Relaxed structures: Cmcm ZrSi2(010) on Fm-3m Pb(100)

9 cells of ZrSi2(010) on 10 of Pb(100), with [100] along [01-2]; the film is strained by +1.0% and +0.5% in the plane and −0.3% along its normal. The learned potential PET-MAD placed the film on the substrate, for up to three pairs of terminations. DFT then relaxed up to 6 Å on each side of the interface, with the rest of the substrate held and the rest of the film rigid, and the same atoms of each slab alone.

The interface (50 Pb, 72 Si and 36 Zr atoms), relaxed in r2SCAN+rVV10:
158
Lattice="3.5091 10.5272 0 -10.5272 3.5091 0 0 0 38.4" pbc="T T F"
Pb -7.02 3.505 6.721
Pb -3.511 3.505 6.721
Pb -0.002 3.505 6.721
Pb -7.02 7.014 6.721
Pb -3.511 7.014 6.721
Pb -0.002 7.014 6.721
Pb -7.02 10.523 6.721
Pb -3.511 10.523 6.721
Pb -0.002 10.523 6.721
Pb 3.507 10.523 6.721
Pb -1.76 1.749 9.091
Pb -8.778 5.258 9.091
Pb -5.269 5.258 9.091
Pb -1.76 5.258 9.091
Pb 1.749 5.258 9.091
Pb -5.269 8.767 9.091
Pb -1.76 8.767 9.091
Pb 1.749 8.767 9.091
Pb -5.269 12.276 9.091
Pb -1.76 12.276 9.091
Pb 0 0 11.654
Pb -7.018 3.509 11.654
Pb -3.509 3.509 11.654
Pb 0 3.509 11.654
Pb -7.018 7.018 11.654
Pb -3.509 7.018 11.654
Pb 0 7.018 11.654
Pb -7.018 10.527 11.654
Pb -3.509 10.527 11.654
Pb 0 10.527 11.654
Pb -5.316 1.778 14.018
Pb -1.724 5.253 14.041
Pb -5.294 8.722 13.999
Pb 1.776 8.803 14.023
Pb -1.758 1.807 14.103
Pb -5.285 5.221 14.124
Pb -8.774 5.268 14.11
Pb -8.733 8.749 14.127
Pb -5.313 12.322 14.109
Pb -1.765 8.782 14.15
Pb -3.603 3.543 16.527
Pb -7.055 10.571 16.529
Pb -2.799 6.688 16.71
Pb 0.306 7.836 16.711
Pb -3.912 9.769 16.681
Pb -0.863 10.917 16.707
Pb -0.632 0.458 17.013
Pb -7.538 3.053 17.017
Pb 0.318 4.09 17.012
Pb -6.582 6.669 16.998
Zr -7.73 8.816 19.146
Zr -1.84 2.969 19.158
Zr -5.385 4.178 19.158
Zr -8.875 5.328 19.178
Zr -0.691 6.472 19.211
Zr -4.221 7.669 19.201
Zr 0.51 10.004 19.215
Zr -3.021 11.199 19.197
Zr -6.517 12.371 19.153
Si -4.188 1.834 19.731
Si -3.037 5.313 19.734
Si 1.666 7.657 19.736
Si -5.38 10.018 19.715
Si -1.857 8.836 19.762
Si -0.676 0.65 19.884
Si -7.707 2.994 19.88
Si 0.482 4.151 19.88
Si -6.548 6.501 19.874
Si -0.087 8.246 21.341
Si -3.631 9.429 21.33
Si -7.117 10.59 21.328
Si -2.456 1.242 21.38
Si -5.934 2.41 21.372
Si -9.456 3.574 21.411
Si -1.292 4.736 21.376
Si -4.771 5.907 21.374
Si -8.294 7.083 21.407
Zr -0.106 2.404 22.214
Zr -3.613 3.574 22.201
Zr -7.118 4.744 22.213
Zr 1.069 5.912 22.209
Zr -2.441 7.087 22.196
Zr -5.955 8.255 22.207
Zr 2.241 9.419 22.209
Zr -1.278 10.589 22.197
Zr -4.783 11.762 22.208
Si -0.688 0.65 24.326
Si -4.197 1.819 24.326
Si -7.706 2.989 24.326
Si -1.857 2.989 24.324
Si -5.366 4.158 24.324
Si 0.482 4.159 24.326
Si -8.875 5.328 24.324
Si -3.027 5.329 24.326
Si -6.536 6.498 24.326
Si -0.688 6.498 24.324
Si -4.197 7.667 24.324
Si 1.652 7.668 24.326
Si -7.706 8.837 24.324
Si -1.857 8.838 24.326
Si -5.366 10.007 24.326
Si 0.482 10.007 24.324
Si -3.027 11.176 24.324
Si -6.536 12.346 24.324
Zr -2.444 1.234 26.459
Zr -5.953 2.403 26.459
Zr -9.462 3.573 26.459
Zr -1.274 4.742 26.459
Zr -4.783 5.912 26.459
Zr -8.293 7.082 26.459
Zr -0.105 8.252 26.459
Zr -3.614 9.421 26.459
Zr -7.123 10.591 26.459
Si -0.104 2.403 27.25
Si -3.614 3.573 27.25
Si -7.123 4.743 27.25
Si 1.065 5.912 27.25
Si -2.444 7.082 27.25
Si -5.953 8.252 27.25
Si 2.235 9.421 27.25
Si -1.274 10.591 27.25
Si -4.783 11.761 27.25
Si -1.86 2.987 28.802
Si -5.369 4.157 28.802
Si -8.878 5.326 28.802
Si -0.69 6.496 28.802
Si -4.199 7.666 28.802
Si -7.708 8.835 28.802
Si 0.48 10.005 28.802
Si -3.029 11.175 28.802
Si -6.538 12.344 28.802
Zr -0.69 0.647 29.535
Zr -4.199 1.816 29.535
Zr -7.708 2.986 29.535
Zr 0.48 4.156 29.535
Zr -3.029 5.325 29.535
Zr -6.538 6.495 29.535
Zr 1.649 7.665 29.535
Zr -1.86 8.835 29.535
Zr -5.369 10.004 29.535
Si -2.447 1.235 31.697
Si -5.956 2.404 31.697
Si -0.097 2.401 31.699
Si -9.465 3.574 31.697
Si -3.606 3.571 31.699
Si -7.115 4.74 31.699
Si -1.277 4.744 31.697
Si -4.787 5.914 31.697
Si 1.073 5.91 31.699
Si -8.296 7.083 31.697
Si -2.436 7.08 31.699
Si -5.945 8.249 31.699
Si -0.108 8.253 31.697
Si -3.617 9.423 31.697
Si 2.243 9.419 31.699
Si -7.126 10.592 31.697
Si -1.266 10.589 31.699
Si -4.775 11.758 31.699

The strained slab of Cmcm ZrSi2(010) alone (72 Si and 36 Zr atoms), relaxed in r2SCAN+rVV10:
108
Lattice="3.5091 10.5272 0 -10.5272 3.5091 0 0 0 25.6" pbc="T T F"
Zr -1.872 3.004 6.561
Zr -5.381 4.173 6.561
Zr -8.89 5.343 6.561
Zr -0.703 6.513 6.561
Zr -4.212 7.682 6.561
Zr -7.721 8.852 6.561
Zr 0.467 10.022 6.561
Zr -3.042 11.191 6.561
Zr -6.551 12.361 6.561
Si -0.703 0.664 6.947
Si -4.212 1.834 6.947
Si -7.721 3.004 6.947
Si 0.467 4.173 6.947
Si -3.042 5.343 6.947
Si -6.551 6.513 6.947
Si 1.637 7.682 6.947
Si -1.872 8.852 6.947
Si -5.381 10.022 6.947
Si -2.457 1.249 8.631
Si -5.966 2.419 8.631
Si -9.475 3.588 8.631
Si -1.287 4.758 8.631
Si -4.796 5.928 8.631
Si -8.305 7.098 8.631
Si -0.117 8.267 8.631
Si -3.627 9.437 8.631
Si -7.136 10.607 8.631
Zr -0.117 2.419 9.508
Zr -3.626 3.588 9.508
Zr -7.135 4.758 9.508
Zr 1.052 5.928 9.508
Zr -2.457 7.098 9.508
Zr -5.966 8.267 9.508
Zr 2.222 9.437 9.508
Zr -1.287 10.607 9.508
Zr -4.796 11.776 9.508
Si -0.702 0.664 11.624
Si -4.211 1.834 11.624
Si -7.72 3.004 11.624
Si -1.872 3.003 11.621
Si -5.381 4.173 11.621
Si 0.468 4.173 11.624
Si -8.89 5.343 11.621
Si -3.041 5.343 11.624
Si -6.551 6.513 11.624
Si -0.702 6.512 11.621
Si -4.211 7.682 11.621
Si 1.637 7.683 11.624
Si -7.72 8.852 11.621
Si -1.872 8.852 11.624
Si -5.381 10.022 11.624
Si 0.468 10.021 11.621
Si -3.042 11.191 11.621
Si -6.551 12.361 11.621
Zr -2.459 1.248 13.756
Zr -5.968 2.418 13.756
Zr -9.477 3.587 13.756
Zr -1.289 4.757 13.756
Zr -4.798 5.927 13.756
Zr -8.307 7.097 13.756
Zr -0.119 8.266 13.756
Zr -3.628 9.436 13.756
Zr -7.137 10.606 13.756
Si -0.119 2.418 14.548
Si -3.628 3.588 14.548
Si -7.137 4.757 14.548
Si 1.051 5.927 14.548
Si -2.458 7.097 14.548
Si -5.967 8.266 14.548
Si 2.221 9.436 14.548
Si -1.289 10.606 14.548
Si -4.798 11.775 14.548
Si -1.874 3.002 16.1
Si -5.383 4.171 16.1
Si -8.892 5.341 16.1
Si -0.704 6.511 16.1
Si -4.213 7.68 16.1
Si -7.723 8.85 16.1
Si 0.465 10.02 16.1
Si -3.044 11.189 16.1
Si -6.553 12.359 16.1
Zr -0.705 0.661 16.833
Zr -4.214 1.831 16.833
Zr -7.723 3.001 16.833
Zr 0.465 4.17 16.833
Zr -3.044 5.34 16.833
Zr -6.553 6.51 16.833
Zr 1.635 7.679 16.833
Zr -1.874 8.849 16.833
Zr -5.383 10.019 16.833
Si -2.462 1.249 18.995
Si -5.971 2.419 18.995
Si -0.111 2.416 18.997
Si -9.48 3.589 18.995
Si -3.62 3.585 18.997
Si -7.129 4.755 18.997
Si -1.292 4.758 18.995
Si -4.801 5.928 18.995
Si 1.059 5.925 18.997
Si -8.31 7.098 18.995
Si -2.45 7.094 18.997
Si -5.959 8.264 18.997
Si -0.122 8.267 18.995
Si -3.631 9.437 18.995
Si 2.228 9.434 18.997
Si -7.14 10.607 18.995
Si -1.281 10.603 18.997
Si -4.79 11.773 18.997

The interface (50 Pb, 72 Si and 36 Zr atoms), relaxed in r2SCAN+rVV10:
158
Lattice="3.5091 10.5272 0 -10.5272 3.5091 0 0 0 38.4" pbc="T T F"
Pb -7.02 3.505 6.542
Pb -3.511 3.505 6.542
Pb -0.002 3.505 6.542
Pb -7.02 7.014 6.542
Pb -3.511 7.014 6.542
Pb -0.002 7.014 6.542
Pb -7.02 10.523 6.542
Pb -3.511 10.523 6.542
Pb -0.002 10.523 6.542
Pb 3.507 10.523 6.542
Pb -1.76 1.749 8.912
Pb -8.778 5.258 8.912
Pb -5.269 5.258 8.912
Pb -1.76 5.258 8.912
Pb 1.749 5.258 8.912
Pb -5.269 8.767 8.912
Pb -1.76 8.767 8.912
Pb 1.749 8.767 8.912
Pb -5.269 12.276 8.912
Pb -1.76 12.276 8.912
Pb 0 0 11.475
Pb -7.018 3.509 11.475
Pb -3.509 3.509 11.475
Pb 0 3.509 11.475
Pb -7.018 7.018 11.475
Pb -3.509 7.018 11.475
Pb 0 7.018 11.475
Pb -7.018 10.527 11.475
Pb -3.509 10.527 11.475
Pb 0 10.527 11.475
Pb -1.794 1.874 13.843
Pb -8.773 5.281 13.825
Pb -5.225 8.653 13.842
Pb -8.772 8.756 13.826
Pb -5.254 1.773 13.865
Pb -1.762 8.752 13.867
Pb 1.832 8.8 13.902
Pb -5.338 12.254 13.903
Pb -5.205 5.129 14.065
Pb -1.811 5.395 14.068
Pb -3.34 3.402 16.621
Pb -3.666 7.133 16.622
Pb 0.024 4.027 16.737
Pb -7.024 6.505 16.737
Pb -0.265 9.996 16.71
Pb -3.223 11.062 16.711
Pb -0.856 0.745 16.76
Pb -8.094 3.389 16.801
Pb 1.099 7.143 16.805
Pb -6.14 9.789 16.762
Si -2.938 1.232 18.831
Si -1.813 4.715 18.771
Si -5.185 5.816 18.772
Si -4.058 9.3 18.833
Si -6.382 2.363 18.894
Si -0.614 8.169 18.895
Si -9.902 3.511 19.037
Si -8.762 7.021 18.988
Si -7.622 10.53 19.041
Zr -1.743 10.529 19.649
Zr -0.589 2.353 19.67
Zr -4.082 3.521 19.705
Zr -7.552 4.703 19.669
Zr 0.554 5.828 19.669
Zr -2.915 7.01 19.706
Zr -6.408 8.178 19.67
Zr 1.75 9.376 19.659
Zr -5.237 11.684 19.659
Si -1.161 0.587 21.78
Si -4.667 1.753 21.788
Si -8.181 2.929 21.776
Si -2.331 2.928 21.795
Si -5.834 4.099 21.795
Si 0.005 4.09 21.782
Si -9.347 5.264 21.793
Si -3.498 5.265 21.799
Si -7.002 6.441 21.782
Si -1.163 6.432 21.795
Si -4.665 7.604 21.795
Si 1.185 7.603 21.776
Si -8.177 8.776 21.793
Si -2.329 8.778 21.788
Si -5.835 9.945 21.78
Si 0.01 9.951 21.779
Si -3.497 11.108 21.779
Si -7.007 12.284 21.792
Zr -2.914 1.172 23.938
Zr -6.423 2.341 23.938
Zr -9.932 3.511 23.938
Zr -1.744 4.681 23.938
Zr -5.253 5.85 23.938
Zr -8.762 7.02 23.938
Zr -0.574 8.19 23.938
Zr -4.083 9.36 23.938
Zr -7.592 10.529 23.938
Si -0.574 2.341 24.729
Si -4.083 3.511 24.729
Si -7.592 4.681 24.729
Si 0.596 5.851 24.729
Si -2.913 7.02 24.729
Si -6.422 8.19 24.729
Si 1.766 9.36 24.729
Si -1.744 10.529 24.729
Si -5.253 11.699 24.729
Si -2.327 2.927 26.265
Si -5.837 4.097 26.265
Si -9.346 5.267 26.265
Si -1.158 6.436 26.265
Si -4.667 7.606 26.265
Si -8.176 8.776 26.265
Si 0.012 9.945 26.265
Si -3.497 11.115 26.265
Si -7.006 12.285 26.265
Zr -1.158 0.588 27.055
Zr -4.667 1.758 27.055
Zr -8.176 2.928 27.055
Zr 0.012 4.097 27.055
Zr -3.497 5.267 27.055
Zr -7.006 6.436 27.055
Zr 1.181 7.606 27.055
Zr -2.328 8.776 27.055
Zr -5.837 9.946 27.055
Si -2.91 1.174 29.2
Si -6.42 2.344 29.2
Si -0.574 2.344 29.203
Si -9.929 3.513 29.2
Si -4.083 3.513 29.203
Si -7.593 4.683 29.203
Si -1.741 4.683 29.2
Si -5.25 5.853 29.2
Si 0.595 5.853 29.203
Si -8.759 7.022 29.2
Si -2.914 7.022 29.203
Si -6.423 8.192 29.203
Si -0.571 8.192 29.2
Si -4.08 9.362 29.2
Si 1.765 9.362 29.203
Si -7.589 10.532 29.2
Si -1.744 10.532 29.203
Si -5.253 11.701 29.203
Zr -2.331 2.925 31.313
Zr -5.84 4.095 31.313
Zr -9.349 5.265 31.313
Zr -1.161 6.434 31.313
Zr -4.67 7.604 31.313
Zr -8.179 8.774 31.313
Zr 0.009 9.944 31.313
Zr -3.501 11.113 31.313
Zr -7.01 12.283 31.313
Si -1.162 0.585 31.87
Si -4.671 1.755 31.87
Si -8.18 2.925 31.87
Si 0.008 4.094 31.87
Si -3.501 5.264 31.87
Si -7.01 6.434 31.87
Si 1.178 7.603 31.87
Si -2.331 8.773 31.87
Si -5.84 9.943 31.87

The strained slab of Cmcm ZrSi2(010) alone (72 Si and 36 Zr atoms), relaxed in r2SCAN+rVV10:
108
Lattice="3.5091 10.5272 0 -10.5272 3.5091 0 0 0 25.92" pbc="T T F"
Si -2.912 1.172 6.637
Si -6.421 2.342 6.637
Si -9.93 3.511 6.637
Si -1.742 4.681 6.637
Si -5.251 5.851 6.637
Si -8.76 7.02 6.637
Si -0.572 8.19 6.637
Si -4.081 9.36 6.637
Si -7.59 10.53 6.637
Zr -0.572 2.342 7.144
Zr -4.081 3.511 7.144
Zr -7.59 4.681 7.144
Zr 0.598 5.851 7.144
Zr -2.912 7.02 7.144
Zr -6.421 8.19 7.144
Zr 1.767 9.36 7.144
Zr -1.742 10.529 7.144
Zr -5.251 11.699 7.144
Si -1.158 0.588 9.259
Si -4.667 1.757 9.259
Si -8.176 2.927 9.259
Si -2.327 2.927 9.265
Si -5.836 4.096 9.265
Si 0.012 4.097 9.259
Si -9.345 5.266 9.265
Si -3.497 5.266 9.259
Si -7.006 6.436 9.259
Si -1.157 6.436 9.265
Si -4.666 7.605 9.265
Si 1.182 7.606 9.259
Si -8.175 8.775 9.265
Si -2.327 8.775 9.259
Si -5.836 9.945 9.259
Si 0.013 9.945 9.265
Si -3.496 11.115 9.265
Si -7.006 12.284 9.265
Zr -2.911 1.173 11.402
Zr -6.42 2.342 11.402
Zr -9.93 3.512 11.402
Zr -1.742 4.681 11.402
Zr -5.251 5.851 11.402
Zr -8.76 7.021 11.402
Zr -0.572 8.191 11.402
Zr -4.081 9.36 11.402
Zr -7.59 10.53 11.402
Si -0.572 2.342 12.194
Si -4.081 3.512 12.194
Si -7.59 4.682 12.194
Si 0.598 5.851 12.194
Si -2.911 7.021 12.194
Si -6.42 8.191 12.194
Si 1.768 9.36 12.194
Si -1.742 10.53 12.194
Si -5.25 11.7 12.194
Si -2.325 2.928 13.729
Si -5.834 4.098 13.729
Si -9.343 5.267 13.729
Si -1.156 6.437 13.729
Si -4.665 7.607 13.729
Si -8.174 8.777 13.729
Si 0.014 9.946 13.729
Si -3.495 11.116 13.729
Si -7.004 12.286 13.729
Zr -1.156 0.589 14.519
Zr -4.665 1.759 14.519
Zr -8.174 2.928 14.519
Zr 0.014 4.098 14.519
Zr -3.495 5.268 14.519
Zr -7.004 6.437 14.519
Zr 1.184 7.607 14.519
Zr -2.326 8.777 14.519
Zr -5.835 9.946 14.519
Si -2.908 1.175 16.665
Si -6.417 2.345 16.665
Si -0.572 2.344 16.667
Si -9.927 3.514 16.665
Si -4.081 3.514 16.667
Si -7.59 4.684 16.667
Si -1.739 4.684 16.665
Si -5.248 5.854 16.665
Si 0.597 5.854 16.667
Si -8.757 7.023 16.665
Si -2.912 7.023 16.667
Si -6.421 8.193 16.667
Si -0.569 8.193 16.665
Si -4.078 9.363 16.665
Si 1.767 9.363 16.667
Si -7.587 10.532 16.665
Si -1.742 10.532 16.667
Si -5.251 11.702 16.667
Zr -2.329 2.926 18.777
Zr -5.838 4.096 18.777
Zr -9.347 5.266 18.777
Zr -1.159 6.435 18.777
Zr -4.668 7.605 18.777
Zr -8.177 8.775 18.777
Zr 0.011 9.944 18.777
Zr -3.498 11.114 18.777
Zr -7.008 12.284 18.777
Si -1.16 0.586 19.334
Si -4.669 1.756 19.334
Si -8.178 2.925 19.334
Si 0.01 4.095 19.334
Si -3.499 5.265 19.334
Si -7.008 6.434 19.334
Si 1.18 7.604 19.334
Si -2.329 8.774 19.334
Si -5.838 9.943 19.334

The interface (50 Pb, 72 Si and 36 Zr atoms), relaxed in r2SCAN+rVV10:
158
Lattice="3.5091 10.5272 0 -10.5272 3.5091 0 0 0 38.4" pbc="T T F"
Pb -7.02 3.505 6.663
Pb -3.511 3.505 6.663
Pb -0.002 3.505 6.663
Pb -7.02 7.014 6.663
Pb -3.511 7.014 6.663
Pb -0.002 7.014 6.663
Pb -7.02 10.523 6.663
Pb -3.511 10.523 6.663
Pb -0.002 10.523 6.663
Pb 3.507 10.523 6.663
Pb -1.76 1.749 9.033
Pb -8.778 5.258 9.033
Pb -5.269 5.258 9.033
Pb -1.76 5.258 9.033
Pb 1.749 5.258 9.033
Pb -5.269 8.767 9.033
Pb -1.76 8.767 9.033
Pb 1.749 8.767 9.033
Pb -5.269 12.276 9.033
Pb -1.76 12.276 9.033
Pb 0 0 11.596
Pb -7.018 3.509 11.596
Pb -3.509 3.509 11.596
Pb 0 3.509 11.596
Pb -7.018 7.018 11.596
Pb -3.509 7.018 11.596
Pb 0 7.018 11.596
Pb -7.018 10.527 11.596
Pb -3.509 10.527 11.596
Pb 0 10.527 11.596
Pb -5.268 8.771 13.931
Pb -1.758 1.748 14.004
Pb -5.268 1.806 14.018
Pb -8.771 5.205 14.015
Pb -5.157 5.229 13.966
Pb -1.7 5.259 14.022
Pb -8.804 8.659 13.964
Pb 1.694 8.769 14.021
Pb -1.733 8.873 13.963
Pb -5.375 12.307 13.968
Pb -7.024 3.492 16.46
Pb -0.007 7.005 16.463
Pb -6.522 6.793 16.594
Pb -3.308 7.499 16.593
Pb -7.237 10.006 16.602
Pb -4.017 10.718 16.599
Pb 0.572 3.143 17.154
Pb -3.163 4.054 17.154
Pb 3.148 9.925 17.156
Pb -0.585 10.825 17.15
Si -7.031 3.472 19.319
Si -5.858 6.985 19.346
Si -0.014 6.981 19.329
Si -4.698 10.483 19.347
Si -1.23 3.49 19.448
Si -4.775 4.67 19.432
Si 1.189 4.738 19.438
Si -8.173 5.807 19.409
Si -2.348 5.844 19.414
Si 2.325 8.122 19.414
Si -3.523 8.162 19.354
Si -1.213 9.229 19.437
Si -7.028 9.312 19.355
Si 1.205 10.474 19.448
Si -2.377 11.665 19.406
Si -5.777 12.802 19.434
Si 0.007 1.186 19.458
Si -3.541 2.256 19.455
Zr -4.108 6.394 21.535
Zr -7.62 7.568 21.538
Zr -2.933 9.905 21.537
Zr -6.444 11.08 21.537
Zr -1.768 1.719 21.569
Zr -5.282 2.887 21.554
Zr -8.78 4.059 21.556
Zr -0.598 5.232 21.56
Zr 0.572 8.732 21.559
Si 0.572 2.892 22.338
Si -2.938 4.06 22.337
Si -6.447 5.23 22.336
Si 1.745 6.4 22.334
Si -1.77 7.564 22.334
Si -5.276 8.737 22.331
Si 2.912 9.905 22.337
Si -0.598 11.072 22.338
Si -4.106 12.243 22.336
Si -1.183 3.473 23.875
Si -4.692 4.643 23.875
Si -8.201 5.812 23.875
Si -0.013 6.982 23.875
Si -3.522 8.152 23.875
Si -7.031 9.321 23.875
Si 1.157 10.491 23.875
Si -2.352 11.661 23.875
Si -5.861 12.83 23.875
Zr -0.013 1.134 24.665
Zr -3.522 2.304 24.665
Zr -7.031 3.473 24.665
Zr 1.157 4.643 24.665
Zr -2.353 5.813 24.665
Zr -5.862 6.982 24.665
Zr 2.326 8.152 24.665
Zr -1.183 9.322 24.665
Zr -4.692 10.491 24.665
Si -1.767 1.718 26.795
Si -5.276 2.888 26.795
Si 0.573 2.888 26.798
Si -8.785 4.057 26.795
Si -2.936 4.058 26.798
Si -6.446 5.228 26.798
Si -0.597 5.227 26.795
Si -4.106 6.397 26.795
Si 1.742 6.397 26.798
Si -7.615 7.566 26.795
Si -1.767 7.567 26.798
Si -5.276 8.737 26.798
Si 0.573 8.736 26.795
Si -2.937 9.906 26.795
Si 2.912 9.906 26.798
Si -6.446 11.075 26.795
Si -0.597 11.076 26.798
Si -4.106 12.246 26.798
Zr -1.185 3.471 28.904
Zr -4.694 4.64 28.904
Zr -8.203 5.81 28.904
Zr -0.016 6.98 28.904
Zr -3.525 8.149 28.904
Zr -7.034 9.319 28.904
Zr 1.154 10.489 28.904
Zr -2.355 11.658 28.904
Zr -5.864 12.828 28.904
Si -0.015 1.132 29.8
Si -3.524 2.301 29.8
Si -7.033 3.471 29.8
Si 1.155 4.641 29.8
Si -2.354 5.81 29.8
Si -5.863 6.98 29.8
Si 2.325 8.15 29.8
Si -1.185 9.319 29.8
Si -4.694 10.489 29.8
Si -1.771 1.716 31.488
Si -5.28 2.886 31.488
Si -8.789 4.055 31.488
Si -0.602 5.225 31.488
Si -4.111 6.395 31.488
Si -7.62 7.564 31.488
Si 0.568 8.734 31.488
Si -2.941 9.904 31.488
Si -6.45 11.073 31.488
Zr 0.568 2.887 31.816
Zr -2.941 4.057 31.816
Zr -6.45 5.227 31.816
Zr 1.738 6.396 31.816
Zr -1.772 7.566 31.816
Zr -5.281 8.736 31.816
Zr 2.907 9.905 31.816
Zr -0.602 11.075 31.816
Zr -4.111 12.245 31.816

The strained slab of Cmcm ZrSi2(010) alone (72 Si and 36 Zr atoms), relaxed in r2SCAN+rVV10:
108
Lattice="3.5091 10.5272 0 -10.5272 3.5091 0 0 0 25.6" pbc="T T F"
Si -0.015 1.125 6.57
Si -3.524 2.295 6.57
Si -7.033 3.465 6.57
Si -1.185 3.465 6.572
Si -4.694 4.634 6.572
Si 1.155 4.634 6.57
Si -8.203 5.804 6.572
Si -2.355 5.804 6.57
Si -5.864 6.974 6.57
Si -0.015 6.974 6.572
Si -3.524 8.143 6.572
Si 2.324 8.143 6.57
Si -7.033 9.313 6.572
Si -1.185 9.313 6.57
Si -4.694 10.483 6.57
Si 1.155 10.483 6.572
Si -2.354 11.653 6.572
Si -5.863 12.822 6.572
Zr -1.769 1.71 8.798
Zr -5.278 2.88 8.798
Zr -8.787 4.05 8.798
Zr -0.6 5.219 8.798
Zr -4.109 6.389 8.798
Zr -7.618 7.559 8.798
Zr 0.57 8.728 8.798
Zr -2.939 9.898 8.798
Zr -6.448 11.068 8.798
Si 0.57 2.88 9.467
Si -2.939 4.05 9.467
Si -6.448 5.219 9.467
Si 1.74 6.389 9.467
Si -1.77 7.559 9.467
Si -5.279 8.728 9.467
Si 2.909 9.898 9.467
Si -0.6 11.068 9.467
Si -4.109 12.237 9.467
Si -1.185 3.465 11.055
Si -4.694 4.634 11.055
Si -8.203 5.804 11.055
Si -0.015 6.974 11.055
Si -3.524 8.143 11.055
Si -7.033 9.313 11.055
Si 1.155 10.483 11.055
Si -2.354 11.652 11.055
Si -5.863 12.822 11.055
Zr -0.015 1.126 11.845
Zr -3.524 2.295 11.845
Zr -7.033 3.465 11.845
Zr 1.155 4.635 11.845
Zr -2.354 5.804 11.845
Zr -5.864 6.974 11.845
Zr 2.324 8.144 11.845
Zr -1.185 9.313 11.845
Zr -4.694 10.483 11.845
Si -1.769 1.71 13.975
Si -5.278 2.879 13.975
Si 0.571 2.88 13.978
Si -8.787 4.049 13.975
Si -2.938 4.05 13.978
Si -6.448 5.219 13.978
Si -0.599 5.219 13.975
Si -4.108 6.388 13.975
Si 1.74 6.389 13.978
Si -7.617 7.558 13.975
Si -1.769 7.559 13.978
Si -5.278 8.728 13.978
Si 0.571 8.728 13.975
Si -2.939 9.897 13.975
Si 2.91 9.898 13.978
Si -6.448 11.067 13.975
Si -0.599 11.068 13.978
Si -4.108 12.237 13.978
Zr -1.187 3.462 16.083
Zr -4.696 4.632 16.083
Zr -8.205 5.802 16.083
Zr -0.018 6.971 16.083
Zr -3.527 8.141 16.083
Zr -7.036 9.311 16.083
Zr 1.152 10.48 16.083
Zr -2.357 11.65 16.083
Zr -5.866 12.82 16.083
Si -0.017 1.123 16.98
Si -3.526 2.293 16.98
Si -7.035 3.463 16.98
Si 1.153 4.632 16.98
Si -2.356 5.802 16.98
Si -5.865 6.972 16.98
Si 2.323 8.141 16.98
Si -1.187 9.311 16.98
Si -4.696 10.481 16.98
Si -1.773 1.708 18.667
Si -5.282 2.877 18.667
Si -8.791 4.047 18.667
Si -0.604 5.217 18.667
Si -4.113 6.386 18.667
Si -7.622 7.556 18.667
Si 0.566 8.726 18.667
Si -2.943 9.895 18.667
Si -6.452 11.065 18.667
Zr 0.566 2.879 18.995
Zr -2.943 4.049 18.995
Zr -6.452 5.218 18.995
Zr 1.736 6.388 18.995
Zr -1.774 7.558 18.995
Zr -5.283 8.727 18.995
Zr 2.905 9.897 18.995
Zr -0.604 11.067 18.995
Zr -4.113 12.236 18.995
